Relaxed point defects in TiSi9N16Ge2 (Pm)

Each is one defect in a periodic cell, named by the atoms that it adds and removes. Nearby atoms may have rearranged, and its site needn't be the most stable one. Unless it was free, the lattice is the bulk crystal's, which may come from another functional.

One Si vacancy (Ge8N64Si35Ti4, charge -3, atomic moments summing to 0.7 μB), loosely relaxed in r2SCAN:
111
Lattice="3.8757 5.908 -6.6696 3.8757 -5.908 -6.6696 -11.7281 0 -6.6543" pbc="T T T"
Si -3.655 0.004 -17.299
N -3.746 0.004 -15.588
N -1.018 0 -15.546
N -6.538 -1.451 -15.397
N -6.539 1.468 -15.397
N 3.678 -0.079 -15.321
Ti -5.597 -2.987 -14.928
Ti -5.524 0.009 -14.89
Si 2.072 -0.002 -14.854
Ti -5.602 3.008 -14.934
Si -2.446 -2.96 -14.508
Si -2.412 0.001 -14.502
Si -2.442 2.961 -14.504
Si 5.101 0.026 -14.448
N -2.421 -1.477 -13.553
N -2.419 1.478 -13.551
N 2.19 -0.01 -13.098
N -5.341 -2.952 -13.018
N -5.31 0.003 -12.988
N -5.342 2.959 -13.022
Si 2.262 -1.496 -12.175
Si 2.269 1.482 -12.175
Si -5.298 -4.434 -12.119
Si -5.285 -1.486 -12.102
Si -5.285 1.494 -12.105
Si -5.296 4.438 -12.12
Si -2.256 -4.495 -11.793
Si -2.27 -1.505 -11.8
Si -2.268 1.506 -11.799
Si -2.253 4.497 -11.79
Ge 5.442 -1.48 -11.736
Ge 5.451 1.499 -11.726
N -1.431 -2.976 -11.36
N -1.486 -0.001 -11.354
N -1.426 2.977 -11.362
N -6.758 -4.432 -11.153
N 3.686 -1.492 -11.159
N 6.417 0.005 -11.236
N 3.69 1.492 -11.156
N -6.758 4.441 -11.155
N -3.908 -4.395 -11.108
N -6.727 -1.479 -11.127
N -3.876 -1.487 -11.095
N 0.903 -1.454 -11.087
N 0.905 1.442 -11.092
N -6.728 1.489 -11.129
N -3.876 1.488 -11.096
N -3.907 4.396 -11.106
Si -7.514 -2.954 -10.613
Si 0.174 -3.013 -10.606
Si -7.497 0.005 -10.602
Si 0.091 -0.004 -10.616
Si -7.519 2.966 -10.622
Si 0.178 3.003 -10.6
Si -4.119 -4.424 -9.404
Si -4.108 -1.48 -9.373
Si -4.112 1.476 -9.375
Si -4.121 4.419 -9.401
Ge 3.455 -1.47 -9.345
Ge 3.453 1.493 -9.342
N -7.658 -2.965 -8.913
N -4.91 -2.951 -8.872
N -0.132 -2.974 -8.879
N -7.683 0.002 -8.907
N -4.912 -0.003 -8.875
N -0.164 -0.007 -8.888
N -4.917 2.947 -8.877
N -0.142 2.934 -8.881
N -7.662 2.973 -8.92
N 2.599 0.01 -8.775
N -2.57 -4.428 -8.655
N 2.66 -2.924 -8.665
N -2.535 -1.489 -8.662
N -2.542 1.478 -8.66
N 2.657 2.944 -8.65
N -2.583 4.418 -8.641
Ti -9.537 0.004 -8.281
Si -1.722 -2.976 -8.219
Si -1.749 -0.004 -8.187
Si -1.727 2.965 -8.218
Si 1.201 -2.943 -7.794
Si -6.334 0 -7.822
Si 1.184 0.008 -7.823
Si 1.185 2.96 -7.798
N 1.274 -4.403 -6.865
N -6.328 -1.488 -6.895
N 1.252 -1.457 -6.916
N -6.331 1.49 -6.897
N 1.245 1.474 -6.917
N 1.24 4.439 -6.88
N -1.591 -2.982 -6.5
N -1.646 -0.007 -6.463
N -1.594 2.966 -6.496
N -9.225 0.003 -6.36
Si -1.549 -1.508 -5.523
Si -1.559 1.492 -5.515
Ge 1.648 -1.457 -5.103
Ge 1.641 1.47 -5.106
N -5.408 0.002 -4.704
N 2.584 -2.945 -4.583
N -0.078 -1.45 -4.589
N 2.641 0.009 -4.642
N -0.085 1.447 -4.584
N 2.581 2.964 -4.603
N -2.565 -1.723 -4.226
N -2.593 1.697 -4.232
Ge -0.69 -1.484 -2.887
Ge -0.638 1.5 -2.864
N 1.209 -1.477 -2.145
N 1.221 1.496 -2.145
N -1.24 0.015 -2.035

One Ge vacancy (Ge7N64Si36Ti4, charge -4), loosely relaxed in r2SCAN:
111
Lattice="3.8757 5.908 -6.6696 3.8757 -5.908 -6.6696 -11.7281 0 -6.6543" pbc="T T T"
Si -3.678 -0.009 -17.357
N -3.754 -0.009 -15.624
N -1.009 -0.002 -15.561
N 3.729 -0.003 -15.536
N -6.647 -1.423 -15.258
N -6.591 1.474 -15.341
Ti -5.532 -2.942 -15.218
Ti -5.557 -0.002 -14.901
Si 2.141 0 -14.869
Ti -5.558 2.95 -14.901
Si -2.345 -2.966 -14.473
Si -2.425 -0.007 -14.538
Si -2.426 2.96 -14.537
Si 5.086 -0.023 -14.444
N -2.408 1.477 -13.575
N -2.357 -1.466 -13.547
N -5.253 -2.949 -13.126
N 2.242 0 -13.129
N -5.26 0.003 -13.013
N -5.261 2.945 -13.012
Si -5.305 -4.434 -12.247
Si -5.287 -1.522 -12.175
Si 2.311 -1.493 -12.182
Si 2.31 1.475 -12.178
Si -5.286 4.473 -12.176
Si -5.302 1.474 -12.104
Si -2.293 -4.432 -11.779
Si -2.291 -1.47 -11.802
Si -2.289 1.476 -11.822
Ge 5.451 1.475 -11.752
Si -2.291 4.421 -11.802
Ge 5.462 -1.634 -11.694
N -1.466 0.007 -11.355
N -1.465 2.944 -11.355
N -1.491 -2.941 -11.307
N 6.394 -0.019 -11.265
N -6.765 -4.433 -11.229
N -6.726 -1.492 -11.196
N 3.692 -1.458 -11.163
N -6.762 1.477 -11.181
N 3.695 1.473 -11.162
N -6.724 4.442 -11.197
N -3.907 -4.433 -11.135
N -3.884 -1.48 -11.117
N 0.909 -1.483 -11.116
N -3.874 1.475 -11.102
N 0.91 1.476 -11.115
N -3.884 4.428 -11.118
Si -7.553 -2.95 -10.686
N -9.185 -0.149 -10.723
N -9.187 3.096 -10.722
Si 0.104 -2.959 -10.594
Si -7.513 -0.02 -10.59
Si 0.111 -0.007 -10.592
Si -7.515 2.973 -10.589
Si 0.111 2.958 -10.591
Si -4.114 -4.432 -9.421
Si -4.092 -1.481 -9.402
Ge 3.413 -1.484 -9.357
Si -4.065 1.475 -9.383
Si -4.092 4.431 -9.402
Ge 3.417 1.475 -9.35
N -7.631 -2.945 -8.953
N -4.885 -2.955 -8.89
N -0.147 -2.951 -8.866
N -7.494 0.033 -8.879
N -4.824 0 -8.853
N -0.167 -0.042 -8.895
N -7.492 2.925 -8.878
N -4.823 2.951 -8.853
N -0.166 2.995 -8.895
N 2.57 -2.964 -8.774
N 2.527 -0.005 -8.849
N 2.528 2.956 -8.848
N -2.544 -4.433 -8.673
N -2.535 -1.491 -8.668
N -2.507 1.475 -8.67
N -2.535 4.442 -8.667
N -10.522 -1.536 -8.59
Ti -9.412 -0.013 -8.551
N -10.508 1.477 -8.583
Si -1.735 -2.957 -8.199
Si -1.731 -0.009 -8.194
Si -1.731 2.96 -8.193
Si 1.21 -2.932 -7.774
Si -6.222 0.01 -7.805
Si 1.185 0.072 -7.77
Si 1.185 2.881 -7.769
N 1.2 -4.432 -6.895
N -6.233 -1.488 -6.878
N 1.257 -1.44 -6.872
N 1.202 1.476 -6.932
N 1.256 4.393 -6.871
N -6.166 1.476 -6.841
N -1.634 -2.958 -6.459
N -9.13 -0.01 -6.459
N -1.666 -0.013 -6.469
N -1.665 2.962 -6.468
Si -1.565 -1.465 -5.513
Si -1.537 1.474 -5.484
Ge 1.585 -1.325 -5.024
N 2.519 -2.939 -4.595
N -5.367 -0.015 -4.638
N -0.185 -1.504 -4.493
N -3.033 1.476 -4.472
N -0.218 1.47 -4.524
N -2.967 -1.474 -4.447
Si -3.772 0.003 -3.926
Ge -0.426 1.476 -2.796
Ge -0.464 -1.473 -2.687
N -1.305 0.009 -2.104

One Ge vacancy (Ge7N64Si36Ti4, charge -3, atomic moments summing to 0.7 μB), loosely relaxed in r2SCAN:
111
Lattice="3.8757 5.908 -6.6696 3.8757 -5.908 -6.6696 -11.7281 0 -6.6543" pbc="T T T"
Si -3.674 -0.009 -17.349
N -3.755 -0.008 -15.619
N -1.01 -0.002 -15.554
N 3.729 -0.001 -15.538
N -6.637 -1.422 -15.258
N -6.582 1.478 -15.339
Ti -5.523 -2.939 -15.19
Ti -5.547 0.004 -14.893
Si 2.14 0 -14.868
Ti -5.548 2.952 -14.892
Si -2.348 -2.965 -14.469
Si -2.424 -0.007 -14.531
Si -2.425 2.959 -14.531
Si 5.081 -0.019 -14.45
N -2.409 1.476 -13.571
N -2.361 -1.467 -13.544
N -5.261 -2.949 -13.123
N 2.26 -0.004 -13.124
N -5.26 0.004 -13.008
N -5.261 2.946 -13.008
Si -5.308 -4.434 -12.238
Si -5.289 -1.52 -12.168
Si 2.302 -1.492 -12.184
Si 2.31 1.474 -12.175
Si -5.29 4.471 -12.168
Si -5.302 1.475 -12.099
Si -2.302 -4.433 -11.779
Si -2.296 -1.471 -11.801
Si -2.293 1.475 -11.82
Ge 5.461 1.477 -11.758
Si -2.296 4.421 -11.801
Ge 5.495 -1.634 -11.705
N -1.468 0.006 -11.353
N -1.468 2.945 -11.353
N -1.492 -2.945 -11.308
N 6.393 -0.017 -11.262
N -6.769 -4.432 -11.223
N 3.697 -1.582 -11.167
N -6.727 -1.489 -11.189
N -6.757 1.476 -11.171
N 3.704 1.473 -11.164
N -6.729 4.439 -11.19
N -3.912 -4.433 -11.129
N -3.887 -1.482 -11.113
N 0.908 -1.483 -11.122
N -3.875 1.474 -11.099
N 0.91 1.476 -11.121
N -3.887 4.43 -11.112
Si -7.551 -2.946 -10.68
N -9.192 -0.127 -10.731
N -9.195 3.073 -10.737
Si 0.094 -2.952 -10.595
Si -7.517 -0.016 -10.589
Si 0.107 -0.005 -10.599
Si -7.52 2.967 -10.59
Si 0.106 2.956 -10.598
Si -4.117 -4.433 -9.414
Si -4.097 -1.482 -9.399
Ge 3.431 -1.471 -9.351
Si -4.072 1.475 -9.383
Si -4.097 4.431 -9.398
Ge 3.433 1.48 -9.348
N -4.886 -2.956 -8.884
N -0.146 -2.954 -8.869
N -7.631 -2.945 -8.949
N -7.497 0.029 -8.876
N -0.161 -0.043 -8.9
N 2.53 0.001 -8.864
N -7.498 2.928 -8.876
N -0.161 2.997 -8.899
N 2.529 2.958 -8.866
N 2.558 -2.954 -8.808
N -4.825 -0.001 -8.848
N -4.826 2.951 -8.848
N -2.545 -4.434 -8.663
N -2.535 -1.493 -8.663
N -2.508 1.475 -8.672
N -2.536 4.44 -8.659
N -10.515 -1.531 -8.589
N -10.508 1.478 -8.578
Ti -9.399 -0.013 -8.528
Si -1.736 -2.959 -8.2
Si -1.73 -0.01 -8.215
Si -1.729 2.958 -8.212
Si 1.206 -2.931 -7.78
Si -6.223 0.009 -7.8
Si 1.189 0.075 -7.777
Si 1.19 2.885 -7.778
N 1.219 -4.429 -6.903
N -6.237 -1.489 -6.875
N 1.271 -1.44 -6.881
N 1.199 1.48 -6.934
N 1.272 4.399 -6.881
N -6.173 1.476 -6.839
N -1.617 -2.957 -6.456
N -9.137 -0.009 -6.454
N -1.667 -0.018 -6.478
N -1.66 2.962 -6.472
Si -1.577 -1.469 -5.517
Si -1.619 1.47 -5.548
Ge 1.616 -1.319 -5.035
N 2.518 -2.937 -4.595
N -5.368 -0.013 -4.639
N -2.969 -1.474 -4.453
N -0.182 -1.389 -4.499
N -0.235 1.429 -4.536
N -3.026 1.476 -4.468
Si -3.782 -0.004 -3.926
Ge -0.447 -1.478 -2.681
Ge -0.421 1.48 -2.72
N -1.319 0.006 -2.14

One interstitial N atom (Ge8N65Si36Ti4, charge +1), loosely relaxed in r2SCAN:
113
Lattice="3.8757 5.908 -6.6696 3.8757 -5.908 -6.6696 -11.7281 0 -6.6543" pbc="T T T"
Si -3.656 0.007 -17.409
N 3.733 -0.002 -15.576
N -3.664 0.2 -15.622
N -4.323 1.476 -15.578
N -3.664 2.754 -15.622
N -0.98 0 -15.541
N -6.597 -1.431 -15.354
Ti -5.569 -2.92 -14.921
Si 2.151 -0.003 -14.881
Ti -5.653 0.095 -14.87
Ti -5.653 2.859 -14.867
Si -2.424 -2.946 -14.52
Si -2.307 0.008 -14.451
Si 5.072 0.003 -14.496
Si -2.307 2.946 -14.451
N -2.408 -1.47 -13.559
N -2.379 1.477 -13.53
N 2.276 0.001 -13.143
N -5.288 -2.946 -13.031
N -5.292 0 -13.003
N -5.291 2.952 -13.001
Si 2.301 -1.479 -12.207
Si 2.306 1.475 -12.199
Si -5.27 -4.432 -12.149
Si -5.282 -1.48 -12.116
Si -5.298 1.476 -12.094
Si -5.283 4.433 -12.116
Si -2.291 -4.432 -11.828
Si -2.291 -1.48 -11.801
Ge 5.438 -1.485 -11.766
Si -2.295 1.476 -11.77
Ge 5.431 1.476 -11.756
Si -2.292 4.432 -11.801
N -1.469 -2.959 -11.368
N -1.473 2.957 -11.35
N -6.769 -4.432 -11.256
N -1.473 -0.005 -11.35
N -6.762 -1.483 -11.18
N 3.699 -1.485 -11.186
N 6.392 -0.004 -11.199
N 3.7 1.474 -11.154
N -6.762 4.435 -11.179
N -3.884 -4.432 -11.115
N -3.884 -1.482 -11.1
N 0.916 -1.481 -11.135
N -6.765 1.475 -11.144
N -3.892 1.475 -11.088
N 0.915 1.476 -11.131
N -3.885 4.433 -11.1
Si -7.531 -2.963 -10.741
Si 0.111 -2.957 -10.63
Si -7.544 -0.007 -10.645
Si 0.112 -0.003 -10.616
Si -7.543 2.959 -10.644
Si 0.112 2.955 -10.615
Si -4.07 -4.432 -9.399
Si -4.089 -1.47 -9.384
Ge 3.424 -1.477 -9.385
Si -4.114 1.476 -9.371
Ge 3.337 1.475 -9.361
Si -4.088 4.422 -9.383
N -4.856 -2.956 -8.872
N -0.143 -2.952 -8.906
N -7.643 -0.089 -8.93
N -4.898 -0.006 -8.879
N -0.179 0.004 -8.901
N 2.478 -0.031 -8.894
N -0.178 2.95 -8.9
N -7.642 3.042 -8.93
N -4.898 2.958 -8.879
N 2.477 2.982 -8.895
N 2.594 -2.963 -8.794
N -2.518 -4.433 -8.671
N -10.472 -1.524 -8.684
N -2.534 -1.478 -8.658
N -10.421 1.477 -8.709
N -2.555 1.476 -8.651
N -2.534 4.43 -8.657
Ti -9.444 -0.034 -8.251
N 4.837 1.477 -8.333
Si -1.726 -2.954 -8.211
Si -1.751 0.003 -8.205
Si -1.75 2.949 -8.205
Si -6.299 -0.009 -7.85
Si 1.196 -2.957 -7.827
Si 1.16 -0.009 -7.829
Si 1.161 2.962 -7.827
N 1.243 -4.431 -6.906
N -6.285 -1.484 -6.889
N 1.244 -1.481 -6.916
N -6.315 1.477 -6.91
N 1.253 1.476 -6.929
N 1.245 4.436 -6.915
N -1.6 -2.958 -6.473
N -1.605 0 -6.472
N -1.604 2.95 -6.472
N -9.162 -0.01 -6.362
Si -1.575 -1.478 -5.536
Si -1.566 1.475 -5.53
Ge 1.561 -1.472 -5.098
Ge 1.579 1.477 -5.108
N -5.346 0.003 -4.699
N 2.536 -0.003 -4.575
N 2.538 2.955 -4.573
N 2.517 -2.952 -4.533
N -2.961 -1.476 -4.466
N -0.177 -1.474 -4.516
N -2.948 1.476 -4.455
N -0.164 1.474 -4.514
Si -3.765 0.001 -3.961
Ge -0.452 -1.48 -2.715
Ge -0.416 1.477 -2.707
N -1.281 0.008 -2.125

One interstitial N atom (Ge8N65Si36Ti4, charge +3), loosely relaxed in r2SCAN:
113
Lattice="3.8757 5.908 -6.6696 3.8757 -5.908 -6.6696 -11.7281 0 -6.6543" pbc="T T T"
Si -3.691 -0.013 -17.282
N -3.777 -0.002 -15.558
N -1.017 -0.038 -15.539
N -6.512 -1.26 -15.36
N -6.193 2.959 -15.236
Ti -5.547 -2.806 -14.909
Si 2.164 -0.048 -14.89
Ti -5.528 0.228 -14.885
Si -2.423 -3.008 -14.502
Si -2.403 -0.062 -14.494
Si 5.062 0.01 -14.473
Si -2.213 2.814 -14.506
Ti -4.599 3.826 -14.448
N -2.433 -1.533 -13.558
N -2.366 1.403 -13.532
N 2.269 -0.039 -13.153
N -5.333 -2.967 -13.028
N -5.324 0.016 -13.013
N -5.246 2.959 -12.891
Si 2.285 1.444 -12.25
Si -5.305 -4.475 -12.168
Si 2.307 -1.508 -12.192
Si -5.303 -1.489 -12.117
Si -5.29 1.453 -12.043
Si -5.345 4.424 -11.98
Si -2.292 -4.487 -11.827
Si -2.29 -1.527 -11.813
Si -2.283 1.417 -11.778
Ge 5.454 1.485 -11.791
Si -2.322 4.37 -11.761
Ge 5.438 -1.466 -11.737
N -1.475 -3.011 -11.372
N -1.468 2.913 -11.355
N -1.465 -0.055 -11.342
N -6.758 -4.491 -11.204
N -3.903 -4.505 -11.154
N -6.775 -1.497 -11.169
N 6.386 0.021 -11.193
N 3.691 1.464 -11.23
N -3.895 -1.509 -11.12
N 0.929 -1.51 -11.117
N 3.7 -1.495 -11.148
N -6.787 1.433 -11.12
N -3.878 1.423 -11.064
N 0.948 1.446 -11.1
N -6.811 4.41 -11.108
N -3.904 4.434 -11.05
Si -7.515 -3.008 -10.688
Si 0.108 -2.986 -10.634
Si -7.552 -0.05 -10.614
Si 0.115 -0.041 -10.618
Si -7.572 2.918 -10.609
Si 0.111 2.919 -10.603
Ge 3.264 1.533 -9.485
Si -4.058 -4.51 -9.422
Si -4.064 -1.507 -9.405
Ge 3.48 -1.418 -9.342
Si -4.099 1.436 -9.348
Si -4.1 4.389 -9.329
N -7.463 -3.059 -8.939
N -4.77 -3.011 -8.878
N -0.137 -2.967 -8.913
N -7.721 -0.188 -8.856
N -4.912 -0.062 -8.867
N -0.127 -0.008 -8.896
N -7.657 2.875 -8.898
N -4.898 2.908 -8.857
N -0.169 2.925 -8.887
N -0.123 5.868 -8.913
N 2.605 -2.884 -8.757
N 5.037 1.819 -8.782
N 2.507 2.993 -8.784
N -2.494 -4.489 -8.718
N -10.498 -1.732 -8.731
N -2.507 -1.499 -8.697
N 2.626 0.048 -8.731
N -10.485 1.629 -8.725
N -2.528 4.39 -8.656
N -2.538 1.438 -8.646
Ti -9.589 0.11 -8.388
Si -1.729 -2.992 -8.249
Si -1.717 -0.03 -8.221
Si -1.748 2.916 -8.194
Si 1.183 -2.926 -7.821
Si -6.283 -0.053 -7.83
Si 1.189 0.022 -7.8
Si 1.132 2.968 -7.773
N 1.229 -4.411 -6.926
N -6.418 -1.592 -6.9
N 1.243 -1.452 -6.898
N -6.319 1.409 -6.902
N 1.239 1.487 -6.875
N 1.226 4.45 -6.885
N -1.637 -2.987 -6.508
N -9.249 -0.109 -6.454
N -1.615 -0.033 -6.483
N -1.597 2.923 -6.462
Si -1.591 -1.515 -5.576
Si -1.588 1.441 -5.544
Ge 1.576 -1.488 -5.093
Ge 1.544 1.482 -5.058
N -5.339 -0.066 -4.729
N 2.566 -2.959 -4.602
N -0.184 -1.525 -4.54
N -0.201 1.433 -4.504
N 2.515 2.954 -4.538
N -2.924 -1.514 -4.429
N 2.449 -0.009 -4.367
N -2.948 1.439 -4.443
Si -3.768 -0.037 -3.965
Ge -0.608 -1.459 -2.797
Ge -0.496 1.545 -2.725
N -1.216 0.035 -2.033

One interstitial N atom (Ge8N65Si36Ti4, charge -1), loosely relaxed in r2SCAN:
113
Lattice="3.8757 5.908 -6.6696 3.8757 -5.908 -6.6696 -11.7281 0 -6.6543" pbc="T T T"
Si -3.638 -0.029 -17.32
N -5.902 1.47 -16.105
N -3.749 -0.084 -15.611
N 3.724 -0.011 -15.567
N -1.011 -0.011 -15.531
N -6.564 -1.478 -15.41
Ti -5.549 -2.952 -14.893
Ti -5.565 0.02 -14.908
Si 2.139 -0.013 -14.876
Ti -5.563 2.917 -14.907
Si -2.435 -2.968 -14.512
Si -2.439 -0.023 -14.525
Si 5.057 0.013 -14.458
Si -2.439 2.952 -14.524
N -2.424 -1.497 -13.554
N -2.441 1.464 -13.572
N 2.263 -0.015 -13.137
N -5.303 -2.96 -12.997
N -5.274 -0.003 -12.997
N -5.273 2.93 -12.997
Si 2.316 -1.489 -12.197
Si 2.321 1.462 -12.2
Si -5.298 -4.444 -12.097
Si -5.285 -1.473 -12.102
Si -5.289 1.464 -12.099
Si -5.285 4.401 -12.103
Si -2.297 -4.444 -11.807
Si -2.296 -1.492 -11.814
Ge 5.474 -1.488 -11.795
Si -2.305 1.464 -11.828
Si -2.296 4.42 -11.814
Ge 5.495 1.466 -11.608
N 6.553 -0.053 -11.496
N -1.466 -2.968 -11.357
N -1.471 -0.011 -11.379
N -1.471 2.938 -11.379
N 3.716 -1.494 -11.18
N -6.751 1.464 -11.156
N -6.731 -4.443 -11.129
N -3.883 -4.445 -11.093
N -6.724 -1.464 -11.142
N -3.877 -1.495 -11.09
N 0.921 -1.493 -11.128
N -3.881 1.463 -11.086
N 0.922 1.464 -11.123
N 3.688 1.459 -11.14
N -6.725 4.395 -11.142
N -3.877 4.421 -11.09
Si 0.109 -2.967 -10.616
Si -7.513 -2.948 -10.649
Si -7.529 -0.007 -10.637
Si 0.099 -0.013 -10.63
Si -7.528 2.936 -10.637
Si 0.099 2.941 -10.629
Si -4.108 -4.444 -9.374
Si -4.114 -1.495 -9.377
Ge 3.438 -1.496 -9.373
Si -4.121 1.464 -9.378
Ge 3.266 1.464 -9.364
Si -4.114 4.421 -9.377
N -4.887 -2.97 -8.861
N -0.152 -2.968 -8.897
N -7.623 -2.894 -8.94
N 2.46 -0.063 -8.878
N -7.647 0.012 -8.924
N -4.902 -0.016 -8.871
N -0.205 -0.003 -8.916
N -7.649 2.918 -8.924
N -4.902 2.943 -8.871
N -0.204 2.932 -8.915
N 2.461 2.991 -8.877
N 2.582 -2.973 -8.775
N -2.536 -4.444 -8.657
N -10.441 -1.495 -8.738
N -10.427 1.467 -8.697
N -2.551 -1.494 -8.644
N -2.572 1.464 -8.631
N -2.551 4.421 -8.644
N 4.801 1.466 -8.351
Si -1.737 -2.968 -8.206
Ti -9.424 -0.024 -8.225
Si -1.77 -0.012 -8.201
Si -1.77 2.938 -8.201
Si 1.182 -2.99 -7.787
Si -6.31 -0.01 -7.842
Si 1.125 -0.028 -7.834
Si 1.126 2.958 -7.833
N 1.189 -4.442 -6.854
N -6.298 -1.481 -6.884
N 1.177 -1.482 -6.924
N -6.298 1.465 -6.883
N 1.218 1.465 -6.938
N 1.176 4.414 -6.925
N -1.612 -2.967 -6.466
N -1.609 -0.012 -6.465
N -1.608 2.937 -6.465
N -9.178 -0.02 -6.328
Si -1.56 -1.493 -5.526
Si -1.564 1.462 -5.519
Ge 1.599 -1.492 -5.124
Ge 1.581 1.466 -5.111
N 2.68 -2.925 -4.827
N -5.342 -0.012 -4.687
N 2.557 -0.005 -4.611
N 2.56 2.937 -4.613
N -2.955 -1.488 -4.457
N -0.158 -1.496 -4.51
N -0.166 1.459 -4.498
N -2.948 1.464 -4.444
Si -3.767 -0.013 -3.947
Ge -0.438 -1.483 -2.704
Ge -0.419 1.465 -2.681
N -1.294 -0.004 -2.107

One interstitial N atom (Ge8N65Si36Ti4, charge -3), loosely relaxed in r2SCAN:
113
Lattice="3.8757 5.908 -6.6696 3.8757 -5.908 -6.6696 -11.7281 0 -6.6543" pbc="T T T"
Si -3.666 -0.018 -17.258
N -3.839 -0.013 -15.555
N 3.728 0.002 -15.563
N -1.041 -0.002 -15.465
N -6.603 -1.481 -15.332
Si 2.142 -0.004 -14.876
Ti -5.565 -2.923 -14.824
Ti -5.694 0.105 -14.8
Ti -5.695 2.846 -14.799
Si -2.437 -2.958 -14.474
Si -2.509 -0.003 -14.482
Si 5.074 0.029 -14.46
Si -2.51 2.953 -14.481
N -6.666 1.474 -13.789
N -2.427 -1.491 -13.518
N -2.451 1.475 -13.536
N 2.241 -0.013 -13.147
N -5.084 -0.135 -12.958
N -5.077 3.084 -12.957
N -5.312 -2.98 -12.932
Si -5.521 1.475 -12.355
Si 2.324 -1.476 -12.199
Si 2.271 1.474 -12.217
Si -5.316 -4.433 -12.029
Si -5.258 -1.503 -12.031
Si -5.256 4.452 -12.031
Si -2.311 -4.433 -11.768
Si -2.316 -1.486 -11.776
Ge 5.493 -1.477 -11.801
Si -2.397 1.475 -11.793
Si -2.316 4.436 -11.776
N 6.557 -0.042 -11.486
Ge 5.458 1.474 -11.531
N -1.462 -2.961 -11.335
N -1.509 0 -11.342
N -1.509 2.951 -11.342
N 3.728 -1.485 -11.189
N 0.864 1.475 -11.171
N 3.616 1.473 -11.222
N -6.739 -4.433 -11.054
N -6.719 -1.464 -11.078
N 0.922 -1.475 -11.128
N -6.738 1.475 -11.055
N -3.969 1.474 -11.119
N -6.718 4.414 -11.079
N -3.891 -4.433 -11.036
N -3.866 -1.553 -11.007
N -3.865 4.502 -11.005
Si 0.118 -2.956 -10.61
Si -7.542 -2.94 -10.588
Si -7.517 0.007 -10.584
Si 0.077 0.005 -10.643
Si -7.516 2.944 -10.584
Si 0.078 2.944 -10.643
N 5.417 1.475 -9.523
Ge 3.45 -1.476 -9.375
Si -4.146 1.474 -9.428
Ge 3.582 1.475 -9.361
Si -4.139 -4.433 -9.318
Si -4.122 -1.49 -9.313
Si -4.121 4.439 -9.312
N -0.148 -2.959 -8.893
N -7.714 -2.944 -8.885
N -7.661 0.006 -8.871
N -0.155 0.007 -8.916
N -7.66 2.946 -8.871
N -0.155 2.944 -8.915
N -4.917 -2.956 -8.796
N 2.561 -2.96 -8.83
N -4.896 -0.003 -8.822
N 2.597 0.023 -8.831
N 2.596 2.927 -8.833
N -4.896 2.952 -8.821
N -10.48 -1.478 -8.661
N -2.555 1.474 -8.666
N -2.541 -4.434 -8.642
N -2.536 -1.476 -8.625
N -10.429 1.473 -8.646
N -2.536 4.424 -8.624
Si -1.734 -2.954 -8.207
Ti -9.44 -0.038 -8.153
Si -1.74 0.007 -8.209
Si -1.74 2.941 -8.209
Si 1.209 0.006 -7.854
Si 1.209 2.945 -7.854
Si 1.199 -2.986 -7.79
Si -6.312 0.001 -7.805
N 1.229 -4.433 -6.864
N 1.218 -1.463 -6.944
N 1.229 1.475 -6.928
N 1.218 4.414 -6.943
N -6.302 -1.465 -6.848
N -6.309 1.475 -6.842
N -1.634 -2.947 -6.478
N -1.598 0.005 -6.465
N -1.598 2.942 -6.465
N -9.187 0.021 -6.262
Si -1.552 -1.483 -5.53
Si -1.54 1.474 -5.513
Ge 1.618 -1.482 -5.131
Ge 1.614 1.476 -5.106
N 2.682 -2.918 -4.817
N -5.337 0.003 -4.666
N 2.569 -0.001 -4.589
N 2.57 2.952 -4.588
N -2.954 -1.484 -4.459
N -0.147 -1.476 -4.52
N -0.141 1.473 -4.495
N -2.938 1.475 -4.449
Si -3.758 -0.002 -3.941
Ge -0.426 -1.484 -2.706
Ge -0.399 1.474 -2.676
N -1.315 0.002 -2.16
